Relaxed surfaces of PdNi2 (Immm)

Miller indices refer to the conventional cell with roughly a = 2.6 Å, b = 3.6 Å, c = 7.7 Å. A slab's termination, or an adsorbate's site, needn't be the most stable one. Unless it was free, the lattice is the bulk crystal's, which may come from another functional.

A (110) slab (10 Ni and 5 Pd atoms, net moment 10.2 μB), relaxed in r2SCAN:
15
Lattice="4.3992 0 0 -2.1996 3.9312 0 0 0 22.7077" pbc="T T F"
Pd 4.371 0 7.072
Ni 2.11 1.371 7.217
Ni -0.089 2.56 7.217
Ni 0.618 1.351 9.238
Ni 2.818 2.58 9.238
Pd 2.839 0 9.26
Pd 1.263 0 11.354
Ni 3.463 1.382 11.354
Ni 1.263 2.55 11.354
Pd 4.087 0 13.448
Ni 1.909 1.351 13.47
Ni -0.291 2.58 13.47
Ni 0.416 1.371 15.491
Ni 2.616 2.56 15.491
Pd 2.555 0 15.635

A (013) slab (10 Ni and 5 Pd atoms, net moment 10.4 μB), relaxed in r2SCAN:
15
Lattice="2.6263 0 0 1.3131 6.5938 0 0 0 22.7922" pbc="T T F"
Pd 2.626 2.838 7.148
Ni 1.313 0.577 7.245
Ni 1.313 5.081 7.209
Ni 2.626 1.316 9.219
Ni 1.313 3.446 9.301
Pd 2.626 5.687 9.331
Ni 2.626 4.121 11.317
Pd 1.313 1.906 11.396
Ni 1.313 6.285 11.475
Ni 1.313 0.366 13.492
Pd 1.313 4.72 13.461
Ni 2.626 2.496 13.573
Ni 1.313 3.235 15.547
Pd 2.626 0.974 15.644
Ni 2.626 5.326 15.583

A (103) slab (12 Ni and 6 Pd atoms, net moment 12 μB), relaxed in r2SCAN:
18
Lattice="3.5292 0 0 -1.7646 5.5654 0 0 0 23.6401" pbc="T T F"
Pd 1.765 3.73 7.116
Ni 0 1.71 7.266
Ni 1.765 0.009 7.355
Pd 1.765 1.876 9.036
Ni 0 3.733 9.034
Ni 1.765 5.478 9.016
Ni 1.765 3.657 10.846
Ni 0 1.881 10.936
Pd 0 5.556 10.892
Ni 1.765 1.802 12.704
Pd 0 3.692 12.748
Ni 0 0.026 12.794
Pd 0 1.808 14.604
Ni 1.765 3.77 14.624
Ni 0 5.516 14.606
Ni 0 3.674 16.285
Ni 1.765 1.973 16.374
Pd 1.765 5.519 16.524

A (116) slab (20 Ni and 10 Pd atoms, net moment 20 μB), relaxed in r2SCAN:
30
Lattice="4.3992 0 0 -1.8951 7.4436 0 0 0 24.396" pbc="T T F"
Pd -0.497 3.89 7.218
Ni -0.109 1.237 7.312
Ni -1.372 6.32 7.388
Pd 2.126 2.101 8.141
Ni 0.879 6.965 8.223
Ni 1.63 4.623 8.346
Pd 0.654 0.288 9.44
Ni -0.594 5.194 9.38
Ni -0.025 2.767 9.461
Ni 2.82 1.033 10.541
Ni 2.189 3.413 10.45
Pd 1.582 5.948 10.552
Ni 0.619 1.637 11.577
Pd 0.009 4.135 11.635
Ni -0.624 6.652 11.697
Ni 1.56 7.308 12.699
Pd 2.822 2.381 12.761
Ni 2.212 4.878 12.819
Pd 1.25 0.567 13.844
Ni 0.642 3.103 13.946
Ni 0.011 5.483 13.855
Ni 2.857 3.749 14.935
Ni 3.426 1.322 15.016
Pd 2.177 6.228 14.956
Ni 1.201 1.893 16.05
Ni 0.058 6.994 16.173
Pd 0.706 4.415 16.255
Ni 4.203 0.196 17.008
Ni 2.94 5.279 17.084
Pd 3.328 2.626 17.178

A (213) slab (20 Ni and 10 Pd atoms, net moment 19.8 μB), relaxed in r2SCAN:
30
Lattice="4.5047 0 0 1.9993 7.2609 0 0 0 24.3567" pbc="T T F"
Pd 5.104 4.203 7.159
Ni 1.567 1.835 7.388
Ni 4.181 6.737 7.358
Pd 3.816 1.2 8.116
Ni 2.835 3.655 8.288
Ni 2.053 6.024 8.296
Ni 1.472 0.541 9.401
Ni 5.248 2.965 9.412
Pd 4.331 5.356 9.425
Pd 2.993 2.318 10.483
Ni 2.072 4.766 10.51
Ni 5.856 7.173 10.498
Ni 0.705 1.705 11.584
Pd 3.587 6.548 11.623
Ni 4.481 4.087 11.654
Pd 2.211 3.466 12.733
Ni 5.823 5.928 12.702
Ni 3.094 1.048 12.773
Ni 3.726 5.249 13.846
Pd 0.807 0.435 13.874
Ni 4.448 2.841 13.859
Pd 1.467 4.659 14.932
Ni 5.055 7.05 14.945
Ni 2.327 2.212 14.955
Ni 3.745 3.99 16.061
Ni 2.963 6.359 16.069
Pd 4.488 1.553 16.241
Ni 2.232 0.919 16.969
Ni 1.618 3.277 16.999
Pd 5.2 5.812 17.198

A (114) slab (16 Ni and 8 Pd atoms, net moment 15.9 μB), relaxed in r2SCAN:
24
Lattice="4.3992 0 0 0.9362 5.7629 0 0 0 25.2117" pbc="T T F"
Ni 4.292 3.468 7.344
Pd 0.821 1.126 7.564
Ni 2.09 4.334 8.085
Ni 2.892 2.086 8.6
Pd 4.332 5.398 8.873
Ni 0.65 2.855 9.46
Ni 1.235 0.502 10.011
Pd 2.871 3.833 10.479
Ni 3.448 1.318 10.881
Ni 5.047 4.755 11.432
Pd 1.264 2.269 11.872
Ni 2.829 5.572 12.31
Ni 3.466 3.215 12.902
Pd 4.094 0.755 13.34
Ni 1.248 4.032 13.78
Ni 1.91 1.706 14.331
Pd 3.423 4.954 14.733
Ni 4.123 2.522 15.201
Ni 0.309 0.169 15.752
Pd 1.962 3.389 16.338
Ni 2.466 0.938 16.612
Ni 4.204 4.453 17.127
Pd 4.537 1.898 17.648
Ni 2.002 5.318 17.868

A (101) slab (10 Ni and 5 Pd atoms, net moment 10 μB), relaxed in r2SCAN:
15
Lattice="3.5292 0 0 -1.7646 4.1447 0 0 0 25.8668" pbc="T T F"
Ni 1.765 0.907 7.389
Pd 1.765 3.32 7.864
Ni 0 1.62 8.809
Ni 1.765 0.017 9.654
Pd 1.765 2.468 10.44
Ni 0 0.753 11.261
Ni 0 3.368 12.118
Pd 1.765 1.649 12.933
Ni 1.765 4.074 13.749
Ni 0 2.544 14.606
Pd 1.765 0.829 15.426
Ni 1.765 3.28 16.213
Ni 0 1.677 17.058
Pd 0 4.122 18.003
Ni 1.765 2.39 18.478

A (123) slab (18 Ni and 9 Pd atoms, net moment 17.7 μB), relaxed in r2SCAN:
27
Lattice="4.5047 0 0 -0.1487 6.3263 0 0 0 24.5667" pbc="T T F"
Pd 3.794 2.129 7.152
Ni 2.226 0.143 7.299
Ni 0.723 4.373 7.358
Ni 1.497 2.221 8.387
Pd 2.971 4.335 8.356
Ni 0.103 0.141 8.466
Ni 3.86 2.271 9.688
Ni 0.692 4.394 9.706
Pd 2.346 0.144 9.754
Ni 0.068 0.214 11.006
Pd 1.597 2.333 10.985
Ni 3.097 4.438 11.021
Ni 3.837 2.363 12.208
Pd 0.826 4.486 12.283
Ni 2.467 0.284 12.359
Ni 3.059 4.535 13.545
Pd 0.203 0.314 13.582
Ni 1.732 2.433 13.561
Pd 3.958 2.502 14.812
Ni 2.444 0.375 14.879
Ni 0.959 4.579 14.861
Ni 1.697 2.505 16.101
Ni 0.303 0.425 16.179
Pd 3.185 4.637 16.21
Ni 0.928 4.6 17.209
Ni 4.079 2.503 17.268
Pd 2.51 0.517 17.415

A (031) slab (18 Ni and 9 Pd atoms, net moment 17.7 μB), relaxed in r2SCAN:
27
Lattice="2.6263 0 0 1.3131 11.925 0 0 0 24.3455" pbc="T T F"
Ni 1.313 6.585 7.299
Pd 1.313 4.042 7.51
Ni 1.313 1.522 8.053
Ni 2.626 10.893 8.419
Pd 2.626 8.362 8.508
Ni 2.626 5.708 9.061
Ni 2.626 3.055 9.453
Pd 2.626 0.499 9.969
Ni 1.313 9.859 10.18
Ni 1.313 7.257 10.53
Pd 1.313 4.691 11.02
Ni 1.313 2.167 11.398
Ni 2.626 11.292 11.87
Pd 2.626 8.82 12.173
Ni 2.626 6.349 12.475
Ni 2.626 3.548 12.948
Pd 2.626 1.025 13.325
Ni 1.313 10.384 13.816
Ni 1.313 7.782 14.166
Pd 1.313 5.217 14.377
Ni 1.313 2.661 14.892
Ni 1.313 0.007 15.284
Pd 2.626 9.278 15.837
Ni 2.626 6.748 15.926
Ni 2.626 4.194 16.292
Pd 2.626 1.674 16.836
Ni 1.313 11.056 17.047
